Relaxed structures from a DFT study of an N dangling bond (backed by two Si and one Ga) near the interface of Si3N4 on the polar faces of GaN

They can include metastable forms and reference structures, such as a clean host or a free molecule. Learned potentials proposed many of the starting structures, and made any amorphous part.

A reaction's end (Ga75H21N146Si50), relaxed in r2SCAN:
292
Lattice="11.4786 0 0 -0.4415 11.4701 0 -0.2932 -0.2245 23.9293" pbc="T T T"
H 7.247 10.297 0.026
N 10.161 1.231 0.445
N 0.033 6.628 0.548
N 9.183 4.404 0.689
N 1.686 0.431 0.843
N 6.993 1.965 0.798
N 3.839 2.714 0.842
N 0.762 3.566 0.84
N 6.13 4.98 0.766
N 2.168 8.856 0.834
N 10.54 9.634 0.786
N 4.302 11.092 0.784
N 3.058 5.776 0.868
N 8.304 7.355 0.93
N 5.265 8.078 0.897
N 7.418 10.403 1.015
Ga 8.738 2.498 1.252
Ga 9.233 10.972 1.318
Ga 6.53 0.273 1.449
Ga 0.403 1.678 1.36
Ga 5.692 3.171 1.411
Ga 10.95 4.874 1.422
Ga 4.752 6.261 1.417
Ga 1.784 7.029 1.369
Ga 10.135 7.839 1.351
Ga 0.842 10.182 1.389
Ga 3.372 0.901 1.458
Ga 2.583 4.086 1.468
Ga 7.845 5.56 1.462
Ga 3.917 9.338 1.494
Ga 6.999 8.614 1.562
N 0.356 1.74 3.338
N 8.797 2.503 3.271
N 10.968 4.831 3.342
N 10.107 7.845 3.313
N 9.221 10.936 3.299
N 6.534 0.196 3.403
N 3.474 0.947 3.408
N 5.655 3.259 3.371
N 2.571 4.001 3.41
N 7.875 5.548 3.382
N 4.816 6.315 3.388
N 1.694 7.088 3.355
N 3.91 9.363 3.414
N 0.816 10.121 3.364
N 7.003 8.611 3.466
Ga 1.682 0.449 3.99
Ga 10.092 1.236 3.993
Ga 7.014 1.995 3.962
Ga 3.902 2.733 4.03
Ga 0.803 3.507 3.999
Ga 9.211 4.265 3.984
Ga 6.103 5.028 4.023
Ga 3.025 5.805 3.987
Ga -0.051 6.6 4.019
Ga 8.352 7.332 4.02
Ga 2.122 8.86 4.024
Ga 10.531 9.645 3.977
Ga 7.457 10.426 4.008
Ga 5.23 8.082 4.06
Ga 4.345 11.157 4.057
N 7.008 1.986 5.934
N 9.216 4.272 5.934
N 10.528 9.644 5.938
N 1.688 0.455 5.963
N 10.093 1.221 5.957
N 3.904 2.74 5.981
N 0.81 3.507 5.954
N 6.117 5.029 5.965
N 3.023 5.802 5.953
N -0.064 6.58 5.965
N 8.345 7.34 5.96
N 5.229 8.093 5.994
N 2.131 8.872 5.974
N 7.455 10.411 5.96
N 4.344 11.158 6.001
Ga 6.562 0.207 6.6
Ga 3.446 0.964 6.624
Ga 0.379 1.73 6.626
Ga 8.765 2.491 6.591
Ga 5.675 3.241 6.598
Ga 2.577 4.019 6.601
Ga 10.98 4.784 6.593
Ga 7.887 5.549 6.57
Ga 4.788 6.296 6.602
Ga 1.712 7.081 6.598
Ga 10.104 7.873 6.605
Ga 7.007 8.622 6.58
Ga 3.897 9.369 6.611
Ga 0.807 10.149 6.62
Ga 9.216 10.909 6.611
N 8.762 2.496 8.542
N 10.995 4.785 8.54
N 7.886 5.56 8.506
N 1.719 7.082 8.545
N 7.001 8.623 8.524
N 6.55 0.193 8.561
N 3.445 0.965 8.58
N 0.388 1.725 8.598
N 5.667 3.235 8.55
N 2.577 4.012 8.56
N 4.795 6.284 8.55
N 10.111 7.897 8.555
N 3.896 9.355 8.552
N 0.815 10.146 8.593
N 9.215 10.905 8.571
Ga 9.215 4.299 9.147
Ga -0.059 6.586 9.146
Ga 8.337 7.347 9.13
Ga 5.239 8.079 9.141
Ga 10.086 1.224 9.201
Ga 6.997 1.978 9.192
Ga 3.898 2.748 9.222
Ga 6.138 5.014 9.167
Ga 3.022 5.789 9.19
Ga 2.136 8.861 9.208
Ga 7.445 10.395 9.19
Ga 4.321 11.142 9.174
Ga 1.703 0.442 9.283
Ga 0.83 3.512 9.251
Ga 10.541 9.673 9.285
N 8.35 7.369 11.045
N 10.063 1.237 11.138
N 9.214 4.338 11.062
N 6.15 4.984 11.12
N 3.016 5.788 11.144
N -0.055 6.622 11.068
N 5.249 8.045 11.079
N 4.278 11.094 11.11
N 6.993 1.959 11.158
N 3.897 2.753 11.183
N 0.834 3.516 11.235
N 2.151 8.838 11.178
N 7.428 10.391 11.157
N 1.713 0.419 11.267
N 10.546 9.732 11.316
Ga 6.478 0.157 11.716
Ga 8.778 2.567 11.707
Ga 7.89 5.612 11.746
Ga 4.809 6.249 11.706
Ga 1.686 7.054 11.72
Ga 10.094 7.882 11.747
Ga 7.007 8.583 11.705
Ga 3.944 9.288 11.743
Ga 5.673 3.217 11.779
Ga 10.976 4.848 11.754
Ga 3.485 0.957 11.865
Ga 0.347 1.711 11.862
Ga 2.595 4.034 11.926
Ga 9.122 11 11.878
Ga 0.908 10.098 11.987
H 3.73 1.097 13.443
H 0.212 1.522 13.396
N 6.096 -0.007 13.548
N 8.927 2.953 13.549
N 10.794 5.174 13.611
N 4.981 6.117 13.611
N 6.996 8.283 13.596
N 8.075 5.771 13.661
N 10.028 7.837 13.65
N 4.079 8.702 13.748
N 2.902 4.347 13.824
N 1.492 7.018 13.761
N 9.018 -0.01 13.928
N 5.559 3.141 13.868
H 1.964 6.108 13.947
N 1.495 9.708 13.959
H 6.531 3.402 14.088
Si 9.216 4.582 14.078
H 4.302 9.644 14.113
Si 8.415 7.412 14.153
Si 5.514 7.611 14.202
Si -0.297 6.709 14.273
H 0.382 2.772 14.403
Si 4.544 4.656 14.37
Si 2.438 8.36 14.507
H 9.316 10.97 14.485
Si 5.604 1.326 14.582
Si 6.959 11.171 14.617
Si 8.825 1.726 14.71
N 0.558 3.321 15.245
N 7.247 1.369 15.281
Si 2.145 3.877 15.294
Si 0.875 10.55 15.253
N 1.552 0.751 15.474
N 10.661 10.649 15.674
N 3.374 2.727 15.83
N 9.174 4.305 15.754
N 4.659 0.445 15.9
N 10.073 1.822 15.913
N 5.702 7.644 15.913
N 8.477 7.862 15.86
N 6.589 10.168 15.927
N -0.389 6.773 16.024
N 4.706 4.831 16.095
Si -0.084 0.826 16.248
Si 10.596 3.456 16.175
N 2.82 8.028 16.171
Si 3.026 1.159 16.263
H 8.998 5.093 16.362
N 1.949 5.254 16.402
Si 7.048 8.587 16.446
Si 9.809 7.583 16.904
Si 4.389 7.922 16.915
N 1.271 9.989 16.895
Si 5.275 10.859 16.921
Si 4.535 3.333 16.977
H 6.424 2.059 17.065
Si 3.444 5.387 17.21
Si 0.485 5.73 17.164
Si -0.381 10.21 17.297
N 4.244 9.572 17.532
N 11.056 4.206 17.623
Si 2.507 9.159 17.615
N 5.692 2.354 17.718
H 6.808 6.046 17.847
N 2.588 1.344 17.911
N 10.298 8.919 17.943
N -0.137 0.329 17.992
N 9.394 6.44 18.1
N 4.063 6.692 18.108
N 6.853 0.115 18.175
N 3.489 3.988 18.193
N 7.086 8.766 18.158
H 2.03 0.606 18.316
H 8.753 2.132 18.626
N 0.603 6.741 18.594
Si 7.926 5.99 18.802
Si 2.667 2.716 18.931
Si 7.376 10.36 18.884
N 9.635 2.202 19.129
Si 10.056 3.883 19.057
Si 5.911 1.27 19.153
N 8.352 4.424 19.342
N 2.11 8.842 19.345
Si 10.367 0.687 19.411
Si 10.565 6.508 19.381
N 8.985 10.673 19.502
Si 10.113 9.294 19.647
Si 6.506 8.124 19.726
Si 4.278 6.273 19.834
Si 1.603 7.26 19.947
N 4.977 -0.074 19.955
N 1.3 3.02 19.966
N 3.817 2.289 20.112
N 10.926 4.971 20.085
N 5.425 4.897 20.17
N 2.566 5.854 20.276
N 7.499 6.859 20.257
N 9.902 7.77 20.327
N 4.897 7.922 20.276
N 6.645 9.753 20.323
N 6.398 2.469 20.371
Si 7.115 4.03 20.441
N 2.144 0.315 20.509
Si 1.123 4.646 20.616
N -0.026 9.886 20.602
Si 1.718 10.059 20.59
Si 3.777 0.733 20.798
Si 4.893 3.362 20.755
Si 4.782 9.734 20.809
N 10.989 0.935 21.135
Si 1.13 1.593 21.056
H -0.386 10.702 21.115
Si 8.696 7.372 21.478
H 0.165 8.228 21.529
N 0.706 7.364 21.57
N 3.138 9.873 21.683
Si 7.262 10.094 21.923
N 8.364 0.284 22.151
N 7.363 4.296 22.179
N 0.776 4.825 22.327
N 8.206 8.746 22.329
N 4.513 3.633 22.414
N 9.547 6.024 22.37
N 5.531 10.145 22.41
H 7.564 0.823 22.504
N 4.078 0.936 22.475
Si 9.804 1.257 22.499
N 1.675 2.296 22.541
N 10.121 3.031 22.524
H 5.497 6.117 22.566
Si -0.161 6.233 22.654
Si 8.969 4.394 22.841
Si 5.785 4.718 22.945
Si 3.427 2.402 23.05
Si 0.381 3.348 23.047
Si 4.051 10.825 22.964
H 1.932 8.63 23.741
H 10.175 9.394 23.694
H 7.957 7.286 23.849
H 5.01 7.908 23.806

A reaction's end (Ga75H21N146Si50), relaxed in r2SCAN:
292
Lattice="11.4786 0 0 -0.4415 11.4701 0 -0.2932 -0.2245 23.9293" pbc="T T T"
H 7.245 10.302 0.024
N 10.161 1.232 0.446
N 0.033 6.629 0.546
N 9.184 4.405 0.688
N 1.686 0.433 0.842
N 6.993 1.966 0.798
N 3.839 2.714 0.841
N 0.763 3.566 0.839
N 6.132 4.981 0.766
N 2.168 8.857 0.832
N 10.539 9.636 0.784
N 4.303 11.091 0.784
N 3.058 5.777 0.865
N 8.304 7.356 0.928
N 5.265 8.079 0.894
N 7.418 10.404 1.013
Ga 8.738 2.499 1.253
Ga 10.135 7.84 1.349
Ga 9.233 10.973 1.318
Ga 6.529 0.274 1.449
Ga 0.403 1.679 1.361
Ga 5.692 3.172 1.41
Ga 10.951 4.875 1.421
Ga 4.753 6.262 1.415
Ga 1.785 7.03 1.367
Ga 0.842 10.183 1.387
Ga 3.372 0.902 1.456
Ga 2.584 4.086 1.466
Ga 7.846 5.561 1.462
Ga 3.917 9.338 1.493
Ga 6.999 8.615 1.56
N 0.356 1.742 3.338
N 8.796 2.505 3.271
N 10.968 4.833 3.341
N 10.106 7.847 3.311
N 9.221 10.938 3.298
N 6.533 0.197 3.402
N 3.474 0.948 3.406
N 5.654 3.261 3.37
N 2.57 4.003 3.409
N 7.875 5.55 3.381
N 4.815 6.317 3.385
N 1.693 7.09 3.352
N 3.91 9.364 3.412
N 0.815 10.124 3.361
N 7.003 8.613 3.464
Ga 1.681 0.451 3.989
Ga 10.092 1.237 3.993
Ga 7.013 1.997 3.961
Ga 3.901 2.735 4.029
Ga 0.803 3.51 3.999
Ga 9.211 4.268 3.983
Ga 6.102 5.03 4.021
Ga 3.025 5.807 3.984
Ga -0.051 6.603 4.017
Ga 8.352 7.335 4.018
Ga 2.122 8.862 4.022
Ga 10.531 9.647 3.976
Ga 7.456 10.428 4.007
Ga 5.229 8.084 4.058
Ga 4.344 11.158 4.057
N 7.008 1.988 5.932
N 9.215 4.275 5.935
N 3.022 5.806 5.949
N 10.529 9.648 5.936
N 1.687 0.457 5.962
N 10.093 1.224 5.957
N 3.902 2.743 5.979
N 0.809 3.511 5.955
N 6.115 5.033 5.963
N -0.066 6.583 5.964
N 8.344 7.345 5.958
N 5.227 8.096 5.992
N 2.13 8.876 5.971
N 7.454 10.415 5.959
N 4.343 11.16 6
Ga 6.56 0.209 6.6
Ga 3.446 0.966 6.623
Ga 0.38 1.732 6.625
Ga 8.763 2.493 6.588
Ga 5.673 3.244 6.594
Ga 2.577 4.024 6.601
Ga 10.98 4.789 6.592
Ga 7.884 5.553 6.565
Ga 4.784 6.3 6.601
Ga 1.712 7.086 6.595
Ga 10.103 7.878 6.602
Ga 7.004 8.625 6.578
Ga 3.894 9.371 6.613
Ga 0.809 10.151 6.622
Ga 9.216 10.911 6.611
N 8.759 2.497 8.54
N 5.667 3.237 8.545
N 10.993 4.791 8.544
N 7.88 5.566 8.502
N 4.789 6.289 8.548
N 1.718 7.089 8.537
N 6.997 8.627 8.521
N 6.548 0.195 8.562
N 3.446 0.967 8.578
N 0.389 1.728 8.598
N 2.577 4.019 8.56
N 10.11 7.905 8.552
N 3.892 9.357 8.552
N 0.817 10.149 8.593
N 9.215 10.909 8.572
Ga 9.205 4.301 9.13
Ga -0.053 6.601 9.14
Ga 8.335 7.355 9.123
Ga 5.234 8.083 9.142
Ga 10.087 1.228 9.197
Ga 6.993 1.979 9.19
Ga 3.898 2.751 9.219
Ga 0.834 3.514 9.244
Ga 6.129 5.018 9.159
Ga 3.014 5.8 9.201
Ga 2.134 8.859 9.224
Ga 7.444 10.398 9.189
Ga 4.319 11.142 9.178
Ga 1.707 0.443 9.285
Ga 10.546 9.68 9.286
N 8.345 7.377 11.038
N 10.064 1.243 11.138
N 9.199 4.34 11.054
N 6.142 4.985 11.11
N 3.006 5.802 11.146
N -0.058 6.635 11.06
N 5.247 8.047 11.078
N 4.278 11.094 11.114
N 6.994 1.96 11.158
N 3.896 2.757 11.173
N 0.828 3.527 11.241
N 2.146 8.832 11.181
N 7.43 10.394 11.158
N 1.718 0.428 11.267
N 10.555 9.742 11.319
Ga 6.477 0.155 11.717
Ga 8.774 2.564 11.7
Ga 10.961 4.867 11.655
Ga 7.872 5.623 11.718
Ga 4.798 6.251 11.707
Ga 10.093 7.897 11.734
Ga 6.999 8.587 11.705
Ga 5.668 3.217 11.777
Ga 1.676 7.05 11.819
Ga 3.933 9.282 11.752
Ga 3.49 0.964 11.865
Ga 0.352 1.711 11.855
Ga 2.604 4.052 11.926
Ga 9.128 10.999 11.869
Ga 0.93 10.104 12.012
H 3.763 1.117 13.446
H 0.21 1.518 13.393
N 6.103 -0.011 13.548
N 8.946 2.948 13.553
N 10.794 5.198 13.588
N 8.083 5.774 13.635
N 5.014 6.098 13.603
N 9.998 7.818 13.632
N 6.984 8.28 13.595
N 1.403 7.122 13.742
N 4.06 8.677 13.745
N 2.952 4.271 13.801
N 9.027 -0.012 13.934
N 5.58 3.13 13.867
H -0.014 4.533 14.006
N 1.568 9.81 13.961
H 6.552 3.378 14.088
Si 9.151 4.57 14.084
H 4.264 9.614 14.127
Si 8.402 7.417 14.151
Si 5.497 7.606 14.197
Si -0.217 6.834 14.267
Si 4.558 4.644 14.357
H 0.447 2.655 14.453
Si 2.385 8.331 14.483
H 9.325 10.96 14.483
Si 5.598 1.321 14.576
Si 6.96 11.166 14.619
Si 8.836 1.709 14.712
N 0.552 3.394 15.153
N 7.256 1.366 15.279
Si 2.176 3.899 15.269
Si 0.894 10.591 15.255
N 1.52 0.799 15.507
N 10.67 10.637 15.681
N 3.368 2.731 15.85
N 9.204 4.323 15.751
N 4.656 0.449 15.905
N 10.096 1.83 15.911
N 5.695 7.642 15.908
N 8.47 7.853 15.859
N 6.59 10.166 15.929
N -0.386 6.784 16.017
N 4.711 4.825 16.089
Si 10.614 3.454 16.175
N 2.805 8.035 16.172
Si -0.103 0.798 16.284
Si 3.02 1.169 16.281
H 9.044 5.112 16.363
N 1.954 5.248 16.399
Si 7.039 8.58 16.445
Si 9.806 7.578 16.901
Si 4.376 7.92 16.904
N 1.289 10.021 16.898
Si 5.272 10.856 16.921
Si 4.539 3.333 16.982
H 6.423 2.052 17.066
Si 3.449 5.386 17.204
Si 0.502 5.746 17.155
Si -0.363 10.191 17.302
N 4.25 9.569 17.533
N 11.075 4.202 17.616
Si 2.512 9.16 17.605
N 5.696 2.352 17.721
H 6.812 6.038 17.841
N 2.593 1.343 17.93
N 10.304 8.909 17.944
N -0.144 0.309 18.007
N 9.398 6.428 18.092
N 4.066 6.69 18.104
N 6.856 0.112 18.175
N 3.497 3.993 18.2
N 7.088 8.759 18.157
H 2.048 0.602 18.343
N 0.607 6.74 18.592
H 8.744 2.13 18.655
Si 7.928 5.983 18.798
Si 2.672 2.723 18.938
Si 7.374 10.352 18.884
N 9.644 2.197 19.124
Si 10.063 3.878 19.055
Si 5.916 1.266 19.154
N 8.356 4.417 19.339
N 2.109 8.843 19.34
Si 10.364 0.677 19.423
Si 10.568 6.504 19.376
N 8.981 10.664 19.508
Si 10.112 9.288 19.648
Si 6.504 8.117 19.724
Si 4.279 6.268 19.828
Si 1.607 7.261 19.946
N 4.979 -0.073 19.955
N 1.298 3.019 19.967
N 3.813 2.293 20.124
N 10.929 4.969 20.079
N 5.43 4.894 20.17
N 2.567 5.852 20.276
N 7.5 6.853 20.252
N 9.902 7.763 20.322
N 4.896 7.916 20.276
N 6.642 9.747 20.322
N 6.401 2.466 20.372
Si 7.117 4.029 20.44
N 2.143 0.312 20.512
Si 1.126 4.646 20.616
N -0.026 9.882 20.602
Si 1.72 10.057 20.588
Si 3.777 0.733 20.799
Si 4.897 3.36 20.758
Si 4.782 9.729 20.808
N 10.99 0.93 21.139
Si 1.131 1.591 21.058
H -0.386 10.695 21.118
Si 8.696 7.365 21.475
H 0.166 8.227 21.526
N 0.707 7.362 21.567
N 3.139 9.87 21.681
Si 7.262 10.089 21.921
N 8.365 0.28 22.15
N 7.365 4.296 22.178
N 0.775 4.824 22.325
N 8.207 8.74 22.325
N 4.518 3.632 22.417
N 9.549 6.021 22.367
N 5.532 10.141 22.409
H 7.564 0.819 22.503
N 4.079 0.934 22.476
Si 9.804 1.254 22.503
N 1.676 2.296 22.541
N 10.122 3.03 22.523
H 5.498 6.117 22.566
Si -0.161 6.233 22.653
Si 8.97 4.392 22.841
Si 5.788 4.719 22.946
Si 3.429 2.401 23.049
Si 0.382 3.348 23.046
Si 4.052 10.823 22.963
H 1.932 8.631 23.739
H 10.174 9.395 23.692
H 7.957 7.285 23.847
H 5.01 7.91 23.804

A reaction's end (Ga75H21N146Si50), relaxed in r2SCAN:
292
Lattice="11.4786 0 0 -0.4415 11.4701 0 -0.2932 -0.2245 23.9293" pbc="T T T"
H 7.251 10.299 0.026
N 10.161 1.232 0.447
N 0.033 6.629 0.548
N 9.184 4.405 0.69
N 1.687 0.433 0.845
N 6.994 1.966 0.802
N 3.839 2.714 0.843
N 0.763 3.567 0.84
N 6.132 4.98 0.769
N 2.168 8.857 0.833
N 10.54 9.636 0.786
N 4.303 11.092 0.785
N 3.059 5.777 0.868
N 8.305 7.355 0.931
N 5.266 8.079 0.897
N 7.419 10.404 1.016
Ga 8.74 2.499 1.253
Ga 10.136 7.84 1.349
Ga 9.234 10.973 1.319
Ga 6.53 0.273 1.449
Ga 0.404 1.679 1.361
Ga 5.692 3.171 1.411
Ga 10.951 4.875 1.422
Ga 4.753 6.262 1.416
Ga 1.785 7.029 1.366
Ga 0.842 10.183 1.387
Ga 3.374 0.902 1.457
Ga 2.584 4.086 1.467
Ga 7.846 5.56 1.463
Ga 3.918 9.339 1.494
Ga 7 8.614 1.561
N 0.357 1.74 3.34
N 8.798 2.503 3.273
N 10.969 4.831 3.342
N 10.108 7.846 3.312
N 9.223 10.937 3.301
N 6.535 0.196 3.404
N 3.476 0.947 3.408
N 5.656 3.259 3.373
N 2.572 4.001 3.41
N 7.877 5.548 3.384
N 4.817 6.316 3.387
N 1.695 7.089 3.353
N 3.912 9.363 3.414
N 0.817 10.122 3.363
N 7.005 8.611 3.466
Ga 1.683 0.449 3.989
Ga 10.094 1.236 3.995
Ga 7.015 1.995 3.962
Ga 3.903 2.733 4.03
Ga 0.805 3.508 3.999
Ga 9.213 4.266 3.984
Ga 6.104 5.029 4.023
Ga 3.026 5.806 3.984
Ga -0.05 6.601 4.017
Ga 8.354 7.333 4.019
Ga 2.123 8.861 4.023
Ga 10.534 9.645 3.977
Ga 7.458 10.426 4.008
Ga 5.231 8.082 4.059
Ga 4.346 11.156 4.058
N 7.01 1.985 5.937
N 9.217 4.271 5.936
N 3.025 5.803 5.949
N 10.533 9.643 5.939
N 1.691 0.454 5.964
N 10.096 1.221 5.962
N 3.905 2.74 5.981
N 0.812 3.507 5.956
N 6.118 5.031 5.965
N -0.063 6.58 5.963
N 8.347 7.341 5.96
N 5.23 8.093 5.994
N 2.132 8.873 5.972
N 7.457 10.411 5.962
N 4.345 11.157 6.003
Ga 6.563 0.204 6.599
Ga 3.449 0.963 6.624
Ga 0.385 1.729 6.625
Ga 8.766 2.491 6.591
Ga 5.675 3.243 6.594
Ga 2.58 4.022 6.6
Ga 10.982 4.787 6.591
Ga 7.888 5.55 6.567
Ga 4.786 6.297 6.602
Ga 1.714 7.082 6.596
Ga 10.107 7.873 6.605
Ga 7.008 8.62 6.579
Ga 3.897 9.367 6.614
Ga 0.812 10.148 6.624
Ga 9.22 10.905 6.61
N 5.667 3.236 8.548
N 10.996 4.788 8.539
N 7.887 5.56 8.505
N 4.793 6.285 8.548
N 1.721 7.084 8.536
N 7.003 8.621 8.524
N 6.551 0.188 8.566
N 3.45 0.965 8.583
N 0.396 1.723 8.602
N 8.762 2.493 8.55
N 2.581 4.017 8.557
N 10.115 7.897 8.554
N 3.896 9.352 8.553
N 0.822 10.145 8.599
N 9.221 10.899 8.572
Ga 9.218 4.305 9.138
Ga 8.342 7.348 9.13
Ga 5.239 8.079 9.143
Ga 10.094 1.215 9.184
Ga 6.987 1.975 9.179
Ga 3.897 2.752 9.221
Ga 0.835 3.519 9.242
Ga 6.135 5.018 9.161
Ga 3.017 5.798 9.202
Ga -0.048 6.592 9.152
Ga 2.138 8.851 9.228
Ga 7.45 10.389 9.188
Ga 4.32 11.134 9.175
Ga 1.714 0.436 9.287
Ga 10.553 9.667 9.291
N 8.354 7.365 11.043
N 10.069 1.23 11.133
N 9.211 4.327 11.066
N 6.151 4.986 11.111
N 3.011 5.796 11.144
N -0.049 6.624 11.062
N 5.251 8.045 11.078
N 4.279 11.088 11.114
N 6.979 1.956 11.165
N 3.897 2.758 11.18
N 0.836 3.523 11.223
N 2.153 8.827 11.181
N 7.439 10.385 11.159
N 1.733 0.42 11.29
N 10.564 9.73 11.324
Ga 8.751 2.549 11.606
Ga 6.481 0.136 11.712
Ga 10.988 4.869 11.738
Ga 7.883 5.615 11.735
Ga 4.8 6.25 11.707
Ga 7.006 8.573 11.708
Ga 0.377 1.714 11.816
Ga 5.662 3.234 11.784
Ga 1.68 7.043 11.828
Ga 10.104 7.877 11.76
Ga 3.935 9.272 11.761
Ga 3.511 0.966 11.856
Ga 2.592 4.058 11.936
Ga 9.14 10.979 11.864
Ga 0.936 10.083 12.028
H 0.16 1.6 13.366
H 10.164 2.692 13.39
N 6.092 -0.038 13.536
H 3.881 1.158 13.463
N 9.16 2.885 13.537
N 10.803 5.178 13.599
N 4.998 6.1 13.602
N 10.001 7.809 13.649
N 6.984 8.266 13.594
N 8.05 5.736 13.66
N 1.406 7.113 13.739
N 4.058 8.672 13.746
N 2.933 4.267 13.806
N 5.571 3.147 13.855
N 9.027 -0.027 13.964
N 1.574 9.804 13.957
H 6.518 3.412 14.139
Si 9.259 4.653 14.096
H 4.256 9.608 14.134
Si -0.217 6.737 14.249
Si 8.403 7.402 14.154
Si 5.493 7.602 14.198
Si 4.535 4.651 14.359
Si 5.531 1.308 14.527
H 0.44 2.715 14.455
Si 2.377 8.314 14.482
H 9.321 10.924 14.506
Si 6.941 11.159 14.607
Si 8.834 1.65 14.784
N 7.229 1.393 15.221
N 0.562 3.331 15.256
Si 2.15 3.909 15.279
Si 0.899 10.578 15.253
N 1.544 0.784 15.486
N 9.154 4.266 15.739
N 10.676 10.655 15.675
N 3.372 2.737 15.843
N 4.651 0.443 15.897
N 10.09 1.817 15.938
N 5.691 7.649 15.908
N 8.462 7.849 15.861
N 6.585 10.176 15.929
N -0.396 6.765 16.016
N 4.707 4.833 16.088
Si 10.606 3.457 16.19
N 2.804 8.034 16.173
Si -0.066 0.819 16.278
Si 3.025 1.174 16.275
H 8.926 5.024 16.371
N 1.95 5.254 16.413
Si 7.038 8.584 16.444
Si 9.806 7.571 16.893
Si 4.373 7.922 16.905
N 1.281 10.013 16.897
Si 5.263 10.857 16.921
Si 4.537 3.338 16.977
H 6.412 2.048 17.056
Si 3.446 5.39 17.209
Si 0.489 5.746 17.155
Si -0.372 10.198 17.295
N 4.243 9.572 17.535
N 11.045 4.218 17.627
Si 2.505 9.157 17.605
N 5.693 2.353 17.716
H 6.805 6.043 17.848
N 2.594 1.347 17.923
N 10.296 8.913 17.935
N -0.133 0.319 18.004
N 9.389 6.437 18.098
N 4.067 6.693 18.107
N 6.853 0.118 18.171
N 3.501 3.995 18.201
N 7.082 8.767 18.156
H 2.053 0.603 18.338
N 0.6 6.744 18.595
H 8.728 2.137 18.686
Si 7.923 5.991 18.804
Si 2.671 2.725 18.935
Si 7.373 10.359 18.882
N 9.64 2.203 19.13
Si 10.054 3.886 19.063
Si 5.912 1.272 19.151
N 8.349 4.424 19.344
N 2.108 8.844 19.341
Si 10.367 0.684 19.417
Si 10.562 6.509 19.377
N 8.982 10.672 19.5
Si 10.111 9.292 19.64
Si 6.502 8.125 19.724
Si 4.276 6.276 19.831
Si 1.601 7.264 19.945
N 4.978 -0.068 19.955
N 1.296 3.024 19.965
N 3.809 2.296 20.124
N 10.923 4.976 20.088
N 5.426 4.9 20.176
N 2.564 5.857 20.276
N 7.496 6.861 20.257
N 9.899 7.771 20.324
N 4.894 7.923 20.278
N 6.643 9.755 20.321
N 6.396 2.472 20.37
Si 7.111 4.036 20.444
N 2.143 0.316 20.511
Si 1.122 4.65 20.615
N -0.028 9.886 20.596
Si 1.717 10.06 20.585
Si 3.776 0.736 20.8
Si 4.891 3.365 20.758
Si 4.781 9.734 20.808
N 10.99 0.933 21.139
Si 1.131 1.595 21.056
H -0.389 10.699 21.113
Si 8.694 7.374 21.477
H 0.162 8.231 21.528
N 0.704 7.367 21.57
N 3.138 9.875 21.681
Si 7.26 10.095 21.921
N 8.364 0.286 22.15
N 7.362 4.298 22.181
N 0.775 4.828 22.327
N 8.205 8.747 22.33
N 4.515 3.634 22.419
N 9.545 6.027 22.371
N 5.53 10.146 22.409
H 7.563 0.826 22.5
N 4.078 0.937 22.477
Si 9.805 1.258 22.5
N 1.675 2.298 22.541
N 10.121 3.033 22.525
H 5.494 6.119 22.572
Si -0.163 6.236 22.653
Si 8.969 4.395 22.842
Si 5.785 4.721 22.948
Si 0.381 3.35 23.047
Si 4.051 10.825 22.963
Si 3.428 2.403 23.05
H 1.933 8.631 23.74
H 10.173 9.396 23.694
H 7.957 7.283 23.849
H 5.012 7.909 23.806
